Relaxed crystal structures

SrOs2Sb2 (I4/mmm), no spin, relaxed in r2SCAN:
{"group": "I4/mmm", "cell": {"a": 4.479, "c": 11.353}, "sites": [["Sr", "2a", 0, 0, 0], ["Os", "4d", 0, 0.5, 0.25], ["Sb", "4e", 0, 0, 0.3643]]}

SrOs2Ge2 (I4/mmm), relaxed in r2SCAN:
{"group": "I4/mmm", "cell": {"a": 4.266, "c": 10.514}, "sites": [["Sr", "2a", 0, 0, 0], ["Os", "4d", 0, 0.5, 0.25], ["Ge", "4e", 0, 0, 0.3653]]}

SrOs2As2 (I4/mmm), no spin, relaxed in r2SCAN:
{"group": "I4/mmm", "cell": {"a": 4.174, "c": 11.597}, "sites": [["Sr", "2a", 0, 0, 0], ["Os", "4d", 0, 0.5, 0.25], ["As", "4e", 0, 0, 0.3575]]}

SrW2P2 (I4/mmm), relaxed in r2SCAN:
{"group": "I4/mmm", "cell": {"a": 3.836, "c": 13.48}, "sites": [["Sr", "2a", 0, 0, 0], ["W", "4d", 0, 0.5, 0.25], ["P", "4e", 0, 0, 0.3688]]}

SrRe2P2 (I4/mmm), no spin, relaxed in r2SCAN:
{"group": "I4/mmm", "cell": {"a": 3.988, "c": 12.008}, "sites": [["Sr", "2a", 0, 0, 0], ["Re", "4d", 0, 0.5, 0.25], ["P", "4e", 0, 0, 0.3568]]}

SrIr2Ga2 (I4/mmm), relaxed in r2SCAN:
{"group": "I4/mmm", "cell": {"a": 4.295, "c": 10.466}, "sites": [["Sr", "2a", 0, 0, 0], ["Ga", "4d", 0, 0.5, 0.25], ["Ir", "4e", 0, 0, 0.3818]]}

SrPt2Zn2 (I4/mmm), no spin, relaxed in r2SCAN:
{"group": "I4/mmm", "cell": {"a": 4.229, "c": 11.031}, "sites": [["Sr", "2a", 0, 0, 0], ["Zn", "4d", 0, 0.5, 0.25], ["Pt", "4e", 0, 0, 0.3805]]}

SrIr2In2 (I4/mmm), relaxed in r2SCAN:
{"group": "I4/mmm", "cell": {"a": 4.506, "c": 11.069}, "sites": [["Sr", "2a", 0, 0, 0], ["In", "4d", 0, 0.5, 0.25], ["Ir", "4e", 0, 0, 0.3905]]}
